Relaxed point defects in BaTa6O16 (Amm2)

Each is one defect in a periodic cell, named by the atoms that it adds and removes. Nearby atoms may have rearranged, and its site needn't be the most stable one. Unless it was free, the lattice is the bulk crystal's, which may come from another functional.

K in place of one Ba atom (Ba2KO48Ta18, charge +1), loosely relaxed in r2SCAN:
69
Lattice="-3.8817 -5.1418 7.5622 -3.8817 5.1418 7.5622 -11.6452 0 0" pbc="T T T"
O -3.876 -0.084 2.803
O -7.743 0.01 2.793
Ta -5.8 -0.061 2.859
O -11.634 0.047 2.909
Ta -9.705 -0.019 2.915
Ta -1.897 -0.003 2.936
O -5.855 -1.292 4.448
O -9.653 1.261 4.444
O -13.581 -1.279 4.468
O -9.661 -1.286 4.452
O -5.78 1.166 4.45
O -13.666 1.268 4.471
Ta -13.59 -3.231 5.04
Ta -5.775 -3.157 4.984
Ta -5.977 2.995 5.012
Ta -9.666 3.204 5.019
Ta -9.673 -3.265 5.062
Ta -13.435 3.246 5.106
O -11.625 3.267 5.233
O -11.624 -3.365 5.283
O -3.882 -3.354 5.275
O -7.667 -3.517 5.356
O -7.769 3.352 5.389
Ta -13.614 -0.016 6.148
O -11.653 0.036 6.05
Ta -9.715 -0.026 6.13
O -7.758 0.023 6.07
O -3.892 -0.026 6.08
Ta -5.836 -0.086 6.213
O -9.666 -2.074 6.727
O -9.706 2.023 6.724
O -5.758 1.983 6.742
O -13.726 2.127 6.725
O -13.619 -2.055 6.764
O -5.806 -2.054 6.787
Ba -11.69 -5.073 7.587
Ba -7.681 5.09 7.591
K -15.503 -4.915 7.672
O -13.54 0.019 8.18
O -9.715 -0.026 8.194
O -5.868 -0.014 8.243
O -11.643 -2.032 8.669
O -7.778 -1.961 8.745
O -11.64 2.004 8.659
O -7.748 2.035 8.672
Ta -13.594 -1.898 8.835
Ta -9.712 -1.932 8.828
O -15.508 1.864 8.807
Ta -9.66 1.876 8.792
O -15.537 -1.904 8.854
Ta -5.843 -1.902 8.917
Ta -13.549 1.917 8.867
Ta -5.762 1.91 8.863
O -9.725 3.822 8.947
O -9.657 -3.873 8.977
O -13.617 3.834 9.02
O -5.746 3.822 9.034
O -13.585 -3.801 9.064
O -5.85 -3.817 9.066
O -9.781 -1.662 10.736
O -9.694 1.538 10.704
O -5.973 -1.552 10.82
O -13.486 -1.516 10.755
O -13.494 1.541 10.758
O -5.858 1.525 10.755
O -8.322 -1.008 13.045
O -9.556 -0.12 13.19
O -17.471 -0.055 13.256
O -13.604 -0.043 13.272

K in place of one Ba atom (Ba7KO128Ta48, charge -1), relaxed in r2SCAN:
184
Lattice="7.7634 -10.2835 0 -7.7634 -10.2835 0 0 0 -15.1243" pbc="T T T"
Ba 0.002 -10.285 -15.123
O -1.954 -15.422 -14.484
O 1.958 -15.422 -14.484
O -1.952 -5.146 -14.484
O 1.957 -5.147 -14.484
O 0.002 -17.318 -13.876
O 0.006 -13.457 -13.908
O -3.876 -13.449 -13.918
O 3.889 -13.449 -13.918
O -3.88 -7.115 -13.917
O 0.002 -7.11 -13.908
O 3.884 -7.115 -13.917
O 0.006 -3.244 -13.879
Ta -1.933 -17.336 -13.841
Ta 1.935 -17.336 -13.842
Ta -1.931 -13.522 -13.841
Ta 1.958 -13.522 -13.841
Ta -1.944 -7.047 -13.84
Ta 1.946 -7.048 -13.841
Ta -1.919 -3.234 -13.84
Ta 1.948 -3.235 -13.841
O -5.838 -11.602 -13.664
O -1.941 -11.589 -13.69
O 1.945 -11.589 -13.69
O 5.84 -11.602 -13.664
O -5.836 -8.966 -13.669
O -1.942 -8.979 -13.692
O 1.946 -8.98 -13.692
O 5.839 -8.966 -13.669
O 0.001 -20.56 -12.252
O -3.881 -10.281 -12.325
O 0.002 -10.281 -12.325
O 3.884 -10.281 -12.325
Ta -5.843 -10.284 -12.209
Ta -1.948 -10.284 -12.19
Ta 1.951 -10.284 -12.19
Ta 5.845 -10.284 -12.208
O -1.958 -16.962 -11.931
O 1.962 -16.962 -11.932
O -1.941 -13.887 -11.933
O 1.949 -13.887 -11.934
O -1.942 -6.683 -11.932
O 1.946 -6.683 -11.933
O -1.955 -3.608 -11.932
O 1.963 -3.609 -11.932
O -5.81 -11.545 -10.673
O -1.94 -11.547 -10.674
O 1.944 -11.548 -10.674
O 5.814 -11.546 -10.673
O -5.808 -9.023 -10.671
O -1.939 -9.021 -10.673
O 1.944 -9.021 -10.673
O 5.812 -9.023 -10.671
Ta -1.941 -17.347 -10.085
Ta 1.945 -17.347 -10.086
Ta -1.938 -13.516 -10.081
Ta 1.945 -13.517 -10.081
Ta -1.94 -7.053 -10.08
Ta 1.944 -7.053 -10.08
Ta -1.939 -3.222 -10.085
Ta 1.946 -3.222 -10.086
O 0.002 -17.245 -9.817
O -3.878 -13.61 -9.797
O 0.003 -13.61 -9.806
O 3.883 -13.61 -9.796
O -3.878 -6.958 -9.796
O 0.002 -6.958 -9.804
O 3.882 -6.958 -9.796
O 0.002 -3.324 -9.817
O -1.937 -15.427 -9.419
O 1.942 -15.427 -9.419
O -1.937 -5.141 -9.419
O 1.942 -5.141 -9.419
O -7.761 -10.284 -9.042
Ta -5.821 -10.284 -8.97
O -3.877 -10.285 -9.035
Ta -1.939 -10.285 -8.962
O 0.002 -10.285 -9.043
Ta 1.943 -10.285 -8.962
O 3.882 -10.285 -9.035
Ta 5.825 -10.284 -8.969
O -5.824 -12.321 -8.359
O -1.934 -12.322 -8.36
O 1.939 -12.322 -8.36
O 5.829 -12.321 -8.359
O -5.825 -8.247 -8.358
O -1.934 -8.248 -8.359
O 1.939 -8.248 -8.359
O 5.829 -8.247 -8.358
Ba -3.879 -15.426 -7.561
Ba 0.002 -15.434 -7.562
Ba -3.879 -5.143 -7.561
Ba 0.002 -5.136 -7.562
O -5.819 -10.284 -6.916
O -1.937 -10.285 -6.915
O 1.942 -10.285 -6.914
O 5.824 -10.285 -6.916
O -3.879 -12.263 -6.358
O 3.883 -12.263 -6.358
O -3.878 -8.306 -6.357
O 3.883 -8.307 -6.357
O 0.002 -18.595 -6.34
O 0.002 -12.258 -6.345
Ta -5.82 -12.186 -6.272
Ta -1.94 -12.19 -6.274
Ta 1.943 -12.19 -6.274
Ta 5.823 -12.186 -6.27
Ta -5.819 -8.383 -6.271
Ta -1.939 -8.379 -6.273
Ta 1.944 -8.379 -6.273
Ta 5.824 -8.383 -6.27
O 0.002 -8.312 -6.344
O 0.002 -1.974 -6.342
O -1.938 -16.732 -6.122
O 1.943 -16.732 -6.122
O -1.935 -14.122 -6.12
O 1.941 -14.121 -6.12
O -1.936 -6.448 -6.121
O 1.941 -6.448 -6.121
O -1.938 -3.837 -6.122
O 1.943 -3.837 -6.122
O 0.003 -15.431 -4.758
O -3.879 -5.144 -4.765
O 0.003 -5.14 -4.758
O 3.885 -5.144 -4.765
Ta -1.938 -15.432 -4.615
Ta 1.944 -15.432 -4.615
Ta -1.939 -5.138 -4.615
Ta 1.944 -5.138 -4.616
O -5.803 -11.825 -4.371
O -1.947 -11.82 -4.37
O 1.951 -11.82 -4.37
O 5.807 -11.825 -4.37
O -5.802 -8.743 -4.369
O -1.947 -8.747 -4.369
O 1.951 -8.747 -4.369
O 5.807 -8.743 -4.369
O -1.948 -16.689 -3.11
O 1.952 -16.688 -3.11
O -1.94 -14.159 -3.114
O 1.944 -14.159 -3.115
O -1.94 -6.409 -3.113
O 1.944 -6.41 -3.114
O -1.948 -3.88 -3.111
O 1.952 -3.88 -3.111
Ta -5.835 -12.183 -2.509
Ta -1.945 -12.193 -2.513
Ta 1.948 -12.193 -2.513
Ta 5.837 -12.183 -2.508
Ta -5.834 -8.386 -2.507
Ta -1.944 -8.376 -2.512
Ta 1.949 -8.376 -2.512
Ta 5.838 -8.387 -2.507
O 0.002 -18.712 -2.297
O 0.002 -1.857 -2.298
O -3.879 -12.1 -2.228
O 0.002 -12.094 -2.245
O 3.882 -12.1 -2.228
O -3.879 -8.469 -2.225
O 0.002 -8.474 -2.243
O 3.883 -8.469 -2.225
O -5.838 -10.284 -1.888
O 5.842 -10.285 -1.888
O -1.944 -10.284 -1.849
O 1.948 -10.284 -1.849
O -3.88 -15.425 -1.49
O 0.002 -15.424 -1.488
O -3.88 -5.141 -1.49
O 0.002 -5.142 -1.489
Ta -1.939 -15.428 -1.399
Ta 1.943 -15.427 -1.399
Ta -1.94 -5.141 -1.399
Ta 1.943 -5.141 -1.4
O -1.93 -17.462 -0.797
O 1.934 -17.462 -0.797
O -1.932 -13.389 -0.8
O 1.938 -13.389 -0.8
O -1.933 -7.179 -0.8
O 1.937 -7.179 -0.8
O -1.929 -3.105 -0.798
O 1.935 -3.105 -0.798
Ba -3.919 -10.288 0
Ba 3.923 -10.288 0
K 0.001 -0.004 -0.012
